Relaxed crystal structures

TiTa3Ir4 (P4/mmm), relaxed in PBE:
{"group": "P4/mmm", "cell": {"a": 4.094, "c": 7.578}, "sites": [["Ti", "1a", 0, 0, 0], ["Ta", "1c", 0.5, 0.5, 0], ["Ta", "1b", 0, 0, 0.5], ["Ta", "1d", 0.5, 0.5, 0.5], ["Ir", "4i", 0, 0.5, 0.2434]]}

TiTa2Os5 (P4/mmm), relaxed in PBE:
{"group": "P4/mmm", "cell": {"a": 3.999, "c": 7.712}, "sites": [["Ti", "1a", 0, 0, 0], ["Os", "1c", 0.5, 0.5, 0], ["Ta", "1b", 0, 0, 0.5], ["Ta", "1d", 0.5, 0.5, 0.5], ["Os", "4i", 0, 0.5, 0.2367]]}

TiTa2WIr4 (P4/mmm), relaxed in PBE:
{"group": "P4/mmm", "cell": {"a": 4.037, "c": 7.658}, "sites": [["Ti", "1a", 0, 0, 0], ["W", "1c", 0.5, 0.5, 0], ["Ta", "1b", 0, 0, 0.5], ["Ta", "1d", 0.5, 0.5, 0.5], ["Ir", "4i", 0, 0.5, 0.2419]]}

TiTa2Ir5 (P4/mmm), relaxed in PBE:
{"group": "P4/mmm", "cell": {"a": 3.979, "c": 7.761}, "sites": [["Ti", "1a", 0, 0, 0], ["Ta", "1c", 0.5, 0.5, 0], ["Ir", "1b", 0, 0, 0.5], ["Ta", "1d", 0.5, 0.5, 0.5], ["Ir", "4i", 0, 0.5, 0.2505]]}

Ti2Ta7Ir11 (P4/mmm), relaxed in PBE:
{"group": "P4/mmm", "cell": {"a": 4.044, "c": 19.218}, "sites": [["Ir", "1a", 0, 0, 0], ["Ta", "1c", 0.5, 0.5, 0], ["Ir", "4i", 0, 0.5, 0.0997], ["Ti", "2g", 0, 0, 0.2014], ["Ta", "2h", 0.5, 0.5, 0.1979], ["Ir", "4i", 0, 0.5, 0.2965], ["Ta", "2g", 0, 0, 0.3979], ["Ta", "2h", 0.5, 0.5, 0.3996], ["Ir", "2e", 0, 0.5, 0.5]]}
